Relaxed surfaces of Hf3GeN2 (P63/mmc)

Miller indices refer to the conventional cell with roughly a = 3.2 Å, c = 19.1 Å. A slab's termination, or an adsorbate's site, needn't be the most stable one. Unless it was free, the lattice is the bulk crystal's, which may come from another functional.

A (10-10) slab with C added as an adsorbate (1 C, 16 Ge, 48 Hf and 32 N atoms), relaxed in RPBE with the first 48 atoms held:
97
Lattice="6.4364 0 0 0 19.2651 0 0 0 28.9352" pbc="T T F"
Ge 0 4.816 6.391
Ge 3.218 4.816 6.391
Hf 1.609 2.623 7.327
Hf 4.827 2.623 7.327
Hf 1.609 7.009 7.327
Hf 4.827 7.009 7.327
N 0 1.226 8.016
N 3.218 1.226 8.016
N 0 8.406 8.016
N 3.218 8.406 8.016
Ge 1.609 4.816 9.023
Ge 4.827 4.816 9.023
Hf 1.609 0.089 9.115
Hf 4.827 0.089 9.115
Hf 1.609 9.543 9.115
Hf 4.827 9.543 9.115
Hf 0 2.649 9.966
Hf 3.218 2.649 9.966
Hf 0 6.983 9.966
Hf 3.218 6.983 9.966
N 0 10.935 9.966
N 3.218 10.935 9.966
N 0 17.963 9.966
N 3.218 17.963 9.966
N 1.609 1.302 10.895
N 4.827 1.302 10.895
N 1.609 8.33 10.895
N 4.827 8.33 10.895
Hf 1.609 12.282 10.895
Hf 4.827 12.282 10.895
Hf 1.609 16.616 10.895
Hf 4.827 16.616 10.895
Hf 0 0 11.824
Hf 3.218 0 11.824
Ge 0 4.816 11.824
Ge 3.218 4.816 11.824
Hf 0 9.633 11.824
Hf 3.218 9.633 11.824
Ge 0 14.449 11.824
Ge 3.218 14.449 11.824
Hf 1.609 2.649 12.753
Hf 4.827 2.649 12.753
Hf 1.609 6.983 12.753
Hf 4.827 6.983 12.753
N 1.609 10.935 12.753
N 4.827 10.935 12.753
N 1.609 17.963 12.753
N 4.827 17.963 12.753
N 0 1.34 13.722
N 3.218 1.332 13.721
N 0 8.292 13.722
N 3.218 8.3 13.721
Hf 0 12.263 13.706
Hf 3.218 12.273 13.709
Hf 0 16.635 13.706
Hf 3.218 16.625 13.709
Hf 1.599 0.01 14.574
Hf 4.837 0.01 14.574
Hf 1.599 9.622 14.574
Hf 4.837 9.623 14.575
Ge 1.602 14.449 14.594
Ge 4.835 14.449 14.595
Ge 1.683 4.816 14.855
Ge 4.756 4.816 14.853
Hf 3.219 2.523 15.545
Hf 3.219 7.108 15.544
N 0 10.902 15.558
N 3.218 10.903 15.55
N 0 17.995 15.558
N 3.218 17.995 15.55
Hf 0.001 2.657 15.656
Hf 0.001 6.974 15.656
C 0 4.816 16.148
Hf 1.609 12.275 16.439
Hf 4.827 12.275 16.439
Hf 1.609 16.622 16.439
Hf 4.827 16.622 16.439
N 1.612 1.319 16.541
N 4.826 1.319 16.541
N 1.612 8.314 16.541
N 4.826 8.313 16.541
Hf 0 9.721 17.341
Hf 3.219 9.738 17.341
Hf 0 19.176 17.342
Hf 3.218 19.159 17.342
Ge 0.001 14.449 17.354
Ge 3.218 14.449 17.371
N 1.61 10.89 18.416
N 4.827 10.889 18.417
N 1.61 18.007 18.416
N 4.827 18.007 18.417
Hf 0 12.28 19.085
Hf 3.218 12.289 19.089
Hf 0 16.617 19.086
Hf 3.218 16.608 19.09
Ge 1.597 14.449 20.027
Ge 4.839 14.449 20.027

A (10-10) slab with C added as an adsorbate (1 C, 16 Ge, 48 Hf and 32 N atoms), relaxed in RPBE with the first 48 atoms held:
97
Lattice="6.4364 0 0 0 19.2651 0 0 0 28.9352" pbc="T T F"
Ge 0 4.816 6.391
Ge 3.218 4.816 6.391
Hf 1.609 2.623 7.327
Hf 4.827 2.623 7.327
Hf 1.609 7.009 7.327
Hf 4.827 7.009 7.327
N 0 1.226 8.016
N 3.218 1.226 8.016
N 0 8.406 8.016
N 3.218 8.406 8.016
Ge 1.609 4.816 9.023
Ge 4.827 4.816 9.023
Hf 1.609 0.089 9.115
Hf 4.827 0.089 9.115
Hf 1.609 9.543 9.115
Hf 4.827 9.543 9.115
Hf 0 2.649 9.966
Hf 3.218 2.649 9.966
Hf 0 6.983 9.966
Hf 3.218 6.983 9.966
N 0 10.935 9.966
N 3.218 10.935 9.966
N 0 17.963 9.966
N 3.218 17.963 9.966
N 1.609 1.302 10.895
N 4.827 1.302 10.895
N 1.609 8.33 10.895
N 4.827 8.33 10.895
Hf 1.609 12.282 10.895
Hf 4.827 12.282 10.895
Hf 1.609 16.616 10.895
Hf 4.827 16.616 10.895
Hf 0 0 11.824
Hf 3.218 0 11.824
Ge 0 4.816 11.824
Ge 3.218 4.816 11.824
Hf 0 9.633 11.824
Hf 3.218 9.633 11.824
Ge 0 14.449 11.824
Ge 3.218 14.449 11.824
Hf 1.609 2.649 12.753
Hf 4.827 2.649 12.753
Hf 1.609 6.983 12.753
Hf 4.827 6.983 12.753
N 1.609 10.935 12.753
N 4.827 10.935 12.753
N 1.609 17.963 12.753
N 4.827 17.963 12.753
N 0 1.351 13.742
N 3.219 1.351 13.742
N 0.002 8.289 13.746
N 3.217 8.289 13.746
Hf 3.219 12.27 13.713
Hf 6.436 12.27 13.713
Hf 0 16.621 13.712
Hf 3.218 16.621 13.712
Hf 1.609 -0.001 14.577
Hf 4.827 -0.002 14.574
Hf 1.609 9.649 14.596
Hf 4.827 9.646 14.587
Ge 1.609 14.447 14.624
Ge 4.827 14.441 14.61
Ge 1.609 4.815 14.984
Ge 4.827 4.814 14.975
Hf 3.219 2.569 15.571
Hf 6.435 2.569 15.571
Hf 0 7.056 15.565
Hf 3.218 7.056 15.565
N 3.223 10.924 15.567
N 6.432 10.924 15.567
N 0.001 17.986 15.553
N 3.217 17.986 15.553
Hf 4.827 16.601 16.435
N 1.609 1.317 16.535
N 4.827 1.314 16.535
N 1.609 8.322 16.53
N 4.827 8.319 16.536
Hf 1.609 12.302 16.472
Hf 4.827 12.291 16.465
Hf 1.609 16.602 16.464
Hf 3.224 9.72 17.33
Hf 6.431 9.72 17.33
Hf 0.003 19.173 17.332
Hf 3.215 19.173 17.332
Ge 0.01 14.42 17.457
Ge 3.208 14.42 17.457
N 1.609 10.897 18.314
N 4.827 10.847 18.431
N 1.609 18.032 18.422
N 4.827 18.027 18.418
Hf 3.232 16.653 19.08
Hf 6.422 16.653 19.08
Hf 0.06 12.262 19.216
Hf 3.158 12.262 19.216
Ge 4.827 14.49 19.957
Ge 1.609 14.6 20.38
C 1.609 12.733 20.665

A (10-10) slab with C added as an adsorbate (1 C, 16 Ge, 48 Hf and 32 N atoms), relaxed in RPBE with the first 48 atoms held:
97
Lattice="6.4364 0 0 0 19.2651 0 0 0 28.9352" pbc="T T F"
Ge 0 4.816 6.391
Ge 3.218 4.816 6.391
Hf 1.609 2.623 7.327
Hf 4.827 2.623 7.327
Hf 1.609 7.009 7.327
Hf 4.827 7.009 7.327
N 0 1.226 8.016
N 3.218 1.226 8.016
N 0 8.406 8.016
N 3.218 8.406 8.016
Ge 1.609 4.816 9.023
Ge 4.827 4.816 9.023
Hf 1.609 0.089 9.115
Hf 4.827 0.089 9.115
Hf 1.609 9.543 9.115
Hf 4.827 9.543 9.115
Hf 0 2.649 9.966
Hf 3.218 2.649 9.966
Hf 0 6.983 9.966
Hf 3.218 6.983 9.966
N 0 10.935 9.966
N 3.218 10.935 9.966
N 0 17.963 9.966
N 3.218 17.963 9.966
N 1.609 1.302 10.895
N 4.827 1.302 10.895
N 1.609 8.33 10.895
N 4.827 8.33 10.895
Hf 1.609 12.282 10.895
Hf 4.827 12.282 10.895
Hf 1.609 16.616 10.895
Hf 4.827 16.616 10.895
Hf 0 0 11.824
Hf 3.218 0 11.824
Ge 0 4.816 11.824
Ge 3.218 4.816 11.824
Hf 0 9.633 11.824
Hf 3.218 9.633 11.824
Ge 0 14.449 11.824
Ge 3.218 14.449 11.824
Hf 1.609 2.649 12.753
Hf 4.827 2.649 12.753
Hf 1.609 6.983 12.753
Hf 4.827 6.983 12.753
N 1.609 10.935 12.753
N 4.827 10.935 12.753
N 1.609 17.963 12.753
N 4.827 17.963 12.753
N 0 1.347 13.746
N 3.218 1.35 13.746
N 0 8.285 13.746
N 3.218 8.283 13.746
Hf 0 12.276 13.719
Hf 3.218 12.263 13.716
Hf 0 16.621 13.719
Hf 3.218 16.634 13.716
Hf 1.607 9.639 14.578
Hf 4.829 9.639 14.578
Ge 1.637 14.448 14.598
Ge 4.8 14.448 14.598
Hf 1.607 19.258 14.578
Hf 4.829 19.258 14.578
Ge 1.605 4.816 14.982
Ge 4.832 4.816 14.982
Hf 0 2.568 15.568
Hf 3.218 2.575 15.565
Hf 0 7.063 15.568
Hf 3.218 7.057 15.565
N 0 10.926 15.569
N 3.218 10.914 15.554
N 0 17.971 15.569
N 3.218 17.984 15.555
N 1.61 1.31 16.534
N 4.826 1.31 16.534
N 1.61 8.322 16.534
N 4.827 8.322 16.534
Hf 1.624 12.298 16.489
Hf 4.813 12.298 16.489
Hf 1.624 16.599 16.488
Hf 4.813 16.599 16.488
Hf 0 9.737 17.338
Hf 3.218 9.721 17.321
Ge 0 14.448 17.316
Hf 0 19.16 17.338
Hf 3.218 19.175 17.321
Ge 3.218 14.449 17.579
N 1.615 10.855 18.432
N 4.821 10.855 18.432
N 1.615 18.04 18.432
N 4.822 18.04 18.432
Hf 3.218 12.161 19.173
Hf 0 12.286 19.162
Hf 0 16.609 19.161
Hf 3.218 16.734 19.172
C 0 14.447 19.374
Ge 1.767 14.448 20.316
Ge 4.669 14.448 20.316

A (10-10) slab (6 Ge, 18 Hf and 12 N atoms), relaxed in RPBE with the first 20 atoms held:
36
Lattice="3.2182 0 0 0 19.2651 0 0 0 26.1481" pbc="T T F"
Hf 0 2.649 11.216
Hf 0 6.983 11.216
N 0 10.935 11.216
N 0 17.963 11.216
N 1.609 1.302 12.145
N 1.609 8.33 12.145
Hf 1.609 12.282 12.145
Hf 1.609 16.616 12.145
Hf 0 0 13.074
Ge 0 4.816 13.074
Hf 0 9.633 13.074
Ge 0 14.449 13.074
Hf 1.609 2.649 14.003
Hf 1.609 6.983 14.003
N 1.609 10.935 14.003
N 1.609 17.963 14.003
N 0 1.302 14.932
N 0 8.33 14.932
Hf 0 12.282 14.932
Hf 0 16.616 14.932
Ge 0 4.816 7.584
Hf 1.609 2.617 8.543
Hf 1.609 7.015 8.543
N 0 1.23 9.256
N 0 8.403 9.256
Ge 1.609 4.816 10.205
Hf 1.609 0.098 10.365
Hf 1.609 9.535 10.365
Hf 1.609 9.731 15.783
Hf 1.609 19.167 15.783
Ge 1.609 14.449 15.943
N 0 10.863 16.892
N 0 18.035 16.892
Hf 1.609 12.25 17.605
Hf 1.609 16.648 17.605
Ge 0 14.449 18.564

A (10-10) slab with N added as an adsorbate (12 Ge, 36 Hf and 25 N atoms), relaxed in RPBE with the first 56 atoms held:
73
Lattice="6.4364 0 0 0 19.2651 0 0 0 26.1481" pbc="T T F"
Ge 0 4.816 6.334
Ge 3.218 4.816 6.334
Hf 1.609 2.617 7.293
Hf 4.827 2.617 7.293
Hf 1.609 7.015 7.293
Hf 4.827 7.015 7.293
N 0 1.23 8.006
N 3.218 1.23 8.006
N 0 8.403 8.006
N 3.218 8.403 8.006
Ge 1.609 4.816 8.955
Ge 4.827 4.816 8.955
Hf 1.609 0.098 9.115
Hf 4.827 0.098 9.115
Hf 1.609 9.535 9.115
Hf 4.827 9.535 9.115
Hf 0 2.649 9.966
Hf 3.218 2.649 9.966
Hf 0 6.983 9.966
Hf 3.218 6.983 9.966
N 0 10.935 9.966
N 3.218 10.935 9.966
N 0 17.963 9.966
N 3.218 17.963 9.966
N 1.609 1.302 10.895
N 4.827 1.302 10.895
N 1.609 8.33 10.895
N 4.827 8.33 10.895
Hf 1.609 12.282 10.895
Hf 4.827 12.282 10.895
Hf 1.609 16.616 10.895
Hf 4.827 16.616 10.895
Hf 0 0 11.824
Hf 3.218 0 11.824
Ge 0 4.816 11.824
Ge 3.218 4.816 11.824
Hf 0 9.633 11.824
Hf 3.218 9.633 11.824
Ge 0 14.449 11.824
Ge 3.218 14.449 11.824
Hf 1.609 2.649 12.753
Hf 4.827 2.649 12.753
Hf 1.609 6.983 12.753
Hf 4.827 6.983 12.753
N 1.609 10.935 12.753
N 4.827 10.935 12.753
N 1.609 17.963 12.753
N 4.827 17.963 12.753
N 0 1.302 13.682
N 3.218 1.302 13.682
N 0 8.33 13.682
N 3.218 8.33 13.682
Hf 0 12.282 13.682
Hf 3.218 12.282 13.682
Hf 0 16.616 13.682
Hf 3.218 16.616 13.682
Hf 1.615 9.724 14.522
Hf 4.822 9.724 14.522
Hf 1.605 19.174 14.531
Hf 4.831 19.174 14.531
Ge 1.611 14.426 14.712
Ge 4.825 14.426 14.712
N 0 10.853 15.566
N 3.218 10.853 15.639
N 0 18.06 15.641
N 3.218 18.055 15.642
Hf 1.628 16.675 16.345
Hf 4.808 16.675 16.345
Hf 1.555 12.254 16.412
Hf 4.882 12.254 16.412
Ge 3.218 14.542 17.294
Ge 0 14.672 17.563
N 0 12.8 17.737

A (10-10) slab with N added as an adsorbate (12 Ge, 36 Hf and 25 N atoms), relaxed in RPBE with the first 56 atoms held:
73
Lattice="6.4364 0 0 0 19.2651 0 0 0 26.1481" pbc="T T F"
Ge 0 4.816 6.334
Ge 3.218 4.816 6.334
Hf 1.609 2.617 7.293
Hf 4.827 2.617 7.293
Hf 1.609 7.015 7.293
Hf 4.827 7.015 7.293
N 0 1.23 8.006
N 3.218 1.23 8.006
N 0 8.403 8.006
N 3.218 8.403 8.006
Ge 1.609 4.816 8.955
Ge 4.827 4.816 8.955
Hf 1.609 0.098 9.115
Hf 4.827 0.098 9.115
Hf 1.609 9.535 9.115
Hf 4.827 9.535 9.115
Hf 0 2.649 9.966
Hf 3.218 2.649 9.966
Hf 0 6.983 9.966
Hf 3.218 6.983 9.966
N 0 10.935 9.966
N 3.218 10.935 9.966
N 0 17.963 9.966
N 3.218 17.963 9.966
N 1.609 1.302 10.895
N 4.827 1.302 10.895
N 1.609 8.33 10.895
N 4.827 8.33 10.895
Hf 1.609 12.282 10.895
Hf 4.827 12.282 10.895
Hf 1.609 16.616 10.895
Hf 4.827 16.616 10.895
Hf 0 0 11.824
Hf 3.218 0 11.824
Ge 0 4.816 11.824
Ge 3.218 4.816 11.824
Hf 0 9.633 11.824
Hf 3.218 9.633 11.824
Ge 0 14.449 11.824
Ge 3.218 14.449 11.824
Hf 1.609 2.649 12.753
Hf 4.827 2.649 12.753
Hf 1.609 6.983 12.753
Hf 4.827 6.983 12.753
N 1.609 10.935 12.753
N 4.827 10.935 12.753
N 1.609 17.963 12.753
N 4.827 17.963 12.753
N 0 1.302 13.682
N 3.218 1.302 13.682
N 0 8.33 13.682
N 3.218 8.33 13.682
Hf 0 12.282 13.682
Hf 3.218 12.282 13.682
Hf 0 16.616 13.682
Hf 3.218 16.616 13.682
N 1.609 4.816 13.13
Hf 1.609 9.736 14.535
Hf 4.827 9.742 14.538
Hf 1.609 19.162 14.535
Hf 4.827 19.156 14.538
Ge 1.608 14.449 14.686
Ge 4.826 14.449 14.682
N 3.219 10.869 15.647
N 6.435 10.871 15.648
N 3.219 18.029 15.647
N 6.435 18.027 15.647
Hf 1.608 12.26 16.351
Hf 4.829 12.267 16.353
Hf 1.607 16.638 16.351
Hf 4.829 16.632 16.354
Ge 0.005 14.449 17.324
Ge 3.214 14.449 17.319

A (10-10) slab (12 Ge, 36 Hf and 24 N atoms), relaxed in RPBE with the first 56 atoms held:
72
Lattice="6.4364 0 0 0 19.2651 0 0 0 26.1481" pbc="T T F"
Ge 0 4.816 6.334
Ge 3.218 4.816 6.334
Hf 1.609 2.617 7.293
Hf 4.827 2.617 7.293
Hf 1.609 7.015 7.293
Hf 4.827 7.015 7.293
N 0 1.23 8.006
N 3.218 1.23 8.006
N 0 8.403 8.006
N 3.218 8.403 8.006
Ge 1.609 4.816 8.955
Ge 4.827 4.816 8.955
Hf 1.609 0.098 9.115
Hf 4.827 0.098 9.115
Hf 1.609 9.535 9.115
Hf 4.827 9.535 9.115
Hf 0 2.649 9.966
Hf 3.218 2.649 9.966
Hf 0 6.983 9.966
Hf 3.218 6.983 9.966
N 0 10.935 9.966
N 3.218 10.935 9.966
N 0 17.963 9.966
N 3.218 17.963 9.966
N 1.609 1.302 10.895
N 4.827 1.302 10.895
N 1.609 8.33 10.895
N 4.827 8.33 10.895
Hf 1.609 12.282 10.895
Hf 4.827 12.282 10.895
Hf 1.609 16.616 10.895
Hf 4.827 16.616 10.895
Hf 0 0 11.824
Hf 3.218 0 11.824
Ge 0 4.816 11.824
Ge 3.218 4.816 11.824
Hf 0 9.633 11.824
Hf 3.218 9.633 11.824
Ge 0 14.449 11.824
Ge 3.218 14.449 11.824
Hf 1.609 2.649 12.753
Hf 4.827 2.649 12.753
Hf 1.609 6.983 12.753
Hf 4.827 6.983 12.753
N 1.609 10.935 12.753
N 4.827 10.935 12.753
N 1.609 17.963 12.753
N 4.827 17.963 12.753
N 0 1.302 13.682
N 3.218 1.302 13.682
N 0 8.33 13.682
N 3.218 8.33 13.682
Hf 0 12.282 13.682
Hf 3.218 12.282 13.682
Hf 0 16.616 13.682
Hf 3.218 16.616 13.682
Hf 1.609 9.732 14.534
Hf 4.827 9.732 14.534
Hf 1.609 19.166 14.533
Hf 4.827 19.166 14.533
Ge 1.609 14.45 14.679
Ge 4.828 14.45 14.679
N 0 10.863 15.643
N 3.218 10.864 15.644
N 0 18.034 15.644
N 3.218 18.034 15.643
Hf 1.609 12.258 16.348
Hf 4.827 12.258 16.348
Hf 1.609 16.641 16.351
Hf 4.827 16.641 16.351
Ge 0 14.45 17.317
Ge 3.218 14.45 17.315

A (10-10) slab (8 Ge, 24 Hf and 16 N atoms), relaxed in r2SCAN with the first 24 atoms held:
48
Lattice="3.1817 0 0 0 19.0448 0 0 0 28.777" pbc="T T F"
N 1.591 1.281 12.092
N 1.591 8.242 12.092
Hf 1.591 12.15 12.092
Hf 1.591 16.417 12.092
Hf 0 0 13.011
Ge 0 4.761 13.011
Hf 0 9.522 13.011
Ge 0 14.284 13.011
Hf 1.591 2.627 13.929
Hf 1.591 6.895 13.929
N 1.591 10.803 13.929
N 1.591 17.764 13.929
N 0 1.281 14.848
N 0 8.242 14.848
Hf 0 12.15 14.848
Hf 0 16.417 14.848
Hf 1.591 0 15.766
Ge 1.591 4.761 15.766
Hf 1.591 9.522 15.766
Ge 1.591 14.284 15.766
Hf 0 2.627 16.685
Hf 0 6.895 16.685
N 0 10.803 16.685
N 0 17.764 16.685
Ge 0 4.761 7.662
Hf 1.591 2.633 8.591
Hf 1.591 6.889 8.591
N 0 1.238 9.272
N 0 8.284 9.272
Hf 1.591 0.079 10.323
Ge 1.591 4.761 10.29
Hf 1.591 9.443 10.323
N 0 10.84 11.123
N 0 17.727 11.123
Hf 0 2.621 11.212
Hf 0 6.901 11.212
Hf 1.591 12.144 17.565
Hf 1.591 16.424 17.565
N 1.591 1.318 17.654
N 1.591 8.205 17.654
Hf 0 9.602 18.454
Ge 0 14.284 18.487
Hf 0 18.965 18.454
N 1.591 10.76 19.505
N 1.591 17.807 19.505
Hf 0 12.155 20.186
Hf 0 16.412 20.186
Ge 1.591 14.284 21.115

A (10-12) slab (8 Ge, 24 Hf and 16 N atoms), relaxed in r2SCAN:
48
Lattice="3.1817 0 0 0 19.8261 0 0 0 27.9302" pbc="T T F"
Hf 1.591 6.318 7.624
Ge 1.591 3.779 8.192
N 0 7.296 8.697
Hf 0 1.616 9.259
N 1.591 0.112 9.515
Hf 1.591 8.127 10.018
Hf 0 5.399 10.145
Hf 0 18.511 10.157
N 1.591 16.926 10.491
Ge 1.591 13.046 10.954
Hf 0 15.426 10.995
N 0 9.274 11.133
N 1.591 6.524 11.402
Ge 0 3.073 11.474
Hf 1.591 0.821 11.79
Hf 1.591 10.364 12.177
N 0 19.073 12.199
Hf 0 7.541 12.658
Hf 1.591 17.584 12.71
Hf 1.591 4.851 12.884
N 0 16.05 13.065
Hf 1.591 14.482 13.59
N 1.591 8.691 13.73
Ge 0 12.181 13.668
N 0 5.774 14.2
Ge 1.591 2.284 14.262
Hf 0 19.809 14.341
N 1.591 18.241 14.865
Hf 0 9.614 15.046
Hf 0 16.707 15.22
Hf 1.591 6.924 15.272
N 1.591 15.218 15.731
Hf 0 4.101 15.753
Hf 0 13.644 16.14
N 0 7.941 16.528
Ge 1.591 11.392 16.456
N 1.591 5.191 16.797
Hf 1.591 18.865 16.935
Ge 0 1.419 16.976
N 0 17.365 17.439
Hf 1.591 9.065 17.785
Hf 1.591 15.781 17.774
Hf 0 6.338 17.913
N 0 14.353 18.416
Hf 1.591 12.849 18.671
N 1.591 7.169 19.233
Ge 0 10.686 19.738
Hf 0 8.147 20.307

A (10-11) slab (8 Ge, 24 Hf and 16 N atoms), relaxed in r2SCAN with the first 24 atoms held:
48
Lattice="3.1817 0 0 1.5908 19.2431 0 0 0 28.784" pbc="T T F"
N 3.182 10.166 12.001
Hf 1.591 18.454 12.272
N 1.591 7.499 12.543
Ge 3.182 3.923 12.954
N 3.182 17.055 12.998
Hf 1.591 11.367 13.103
Hf 1.591 1.68 13.557
Hf 3.182 8.635 13.636
Hf 1.591 15.591 13.714
Hf 1.591 5.903 14.169
N 3.182 0.216 14.274
Ge 3.182 13.347 14.318
N 1.591 9.771 14.728
Hf 3.182 18.06 14.999
N 3.182 7.105 15.27
Ge 1.591 3.529 15.681
N 1.591 16.66 15.725
Hf 3.182 10.973 15.83
Hf 3.182 1.285 16.284
Hf 1.591 8.241 16.363
Hf 3.182 15.196 16.441
Hf 3.182 5.509 16.896
Ge 1.591 12.953 17.045
N 3.182 19.064 17.001
Ge 3.182 4.711 7.663
Hf 1.59 2.463 8.273
N 3.182 0.996 8.731
Hf 1.591 6.684 8.891
Hf 3.182 18.938 9.602
N 3.182 7.953 9.761
N 1.591 17.46 10.212
Ge 1.59 4.32 10.258
Hf 3.18 2.071 10.862
Hf 1.591 8.96 10.972
Hf 3.182 16.065 11.012
Ge 1.591 13.745 11.391
N 1.591 0.587 11.528
Hf 3.182 6.298 11.475
N 3.182 9.388 17.46
Hf 1.591 17.561 17.654
N 1.591 6.655 18.015
Hf 1.59 10.687 18.545
N 3.182 16.274 18.545
Hf 3.181 7.946 19.011
Hf 1.591 14.787 19.008
N 1.591 8.95 20.186
Ge 3.181 12.635 20.232
Hf 3.182 10.151 21.095

A (20-21) slab (16 Ge, 48 Hf and 32 N atoms), relaxed in r2SCAN with the first 54 atoms held:
96
Lattice="3.1817 0 0 1.5908 38.1892 0 0 0 29.7322" pbc="T T F"
N 1.591 0.946 11.829
Hf 1.591 28.294 11.966
N 3.182 17.453 12.102
N 1.591 7.889 12.331
Ge 1.591 33.043 12.309
Hf 3.182 21.351 12.384
Hf 1.591 11.787 12.613
Hf 3.182 25.607 12.692
Hf 1.591 37.792 12.653
Hf 1.591 16.043 12.921
Ge 3.182 4.351 12.996
N 3.182 29.505 12.974
N 1.591 19.941 13.203
Hf 3.182 9.1 13.34
N 3.182 36.448 13.477
Ge 3.182 13.849 13.683
N 1.591 26.884 13.706
Hf 1.591 2.157 13.759
Hf 3.182 18.598 14.027
Hf 1.591 30.782 13.988
Hf 1.591 6.413 14.066
N 1.591 10.311 14.348
Hf 1.591 35.038 14.295
Ge 3.182 23.346 14.371
N 3.182 0.747 14.577
Hf 3.182 28.095 14.714
N 1.591 17.254 14.851
N 3.182 7.69 15.08
Hf 1.591 21.152 15.133
Ge 3.182 32.844 15.058
Hf 3.182 11.588 15.362
Hf 1.591 25.408 15.441
Hf 3.182 37.593 15.401
Ge 1.591 4.152 15.745
Hf 3.182 15.844 15.67
N 1.591 29.306 15.723
N 3.182 19.743 15.952
Hf 1.591 8.901 16.088
N 1.591 36.249 16.225
Ge 1.591 13.65 16.432
Hf 3.182 1.958 16.507
N 3.182 26.685 16.454
Hf 3.182 30.583 16.736
Hf 3.182 6.214 16.815
Hf 1.591 18.399 16.775
Hf 3.182 34.84 17.044
N 3.182 10.112 17.097
Ge 1.591 23.148 17.119
N 1.591 0.549 17.326
Hf 1.591 27.896 17.462
N 3.182 17.055 17.599
N 1.591 7.491 17.828
Ge 1.591 32.645 17.806
Hf 3.182 20.953 17.881
Ge 3.181 4.75 7.659
Hf 1.591 2.555 8.435
Hf 1.591 6.802 8.738
N 3.182 1.121 9.003
Ge 3.182 23.747 9.039
N 3.181 8.139 9.519
Hf 1.591 21.536 9.788
Hf 3.182 38.08 9.972
Hf 1.591 25.832 10.102
Ge 1.591 4.555 10.282
N 3.182 20.094 10.369
Hf 1.591 9.215 10.653
N 1.591 36.637 10.672
N 3.182 27.181 10.857
Hf 3.182 2.357 11.042
Hf 3.181 6.617 11.353
Hf 1.591 18.886 11.352
N 3.181 10.55 11.552
Ge 1.591 23.552 11.628
Hf 3.182 35.314 11.591
Hf 1.591 11.39 18.072
Hf 3.182 25.271 18.147
Hf 1.591 37.285 18.084
Hf 1.59 15.656 18.382
N 3.182 29.129 18.475
Hf 3.182 8.803 18.773
N 1.591 19.577 18.755
Ge 3.182 13.458 19.139
N 3.182 36.066 19.065
N 1.591 26.455 19.216
Hf 3.181 18.127 19.45
Hf 1.592 30.503 19.469
Hf 1.591 34.615 19.631
N 1.591 9.869 19.906
Hf 3.182 27.81 20.128
N 1.591 16.895 20.414
Hf 3.182 11.216 20.685
Hf 3.182 15.455 20.992
Ge 3.182 32.564 21.012
N 1.591 28.887 21.23
Ge 1.591 13.268 21.767
Hf 3.182 30.149 22.052
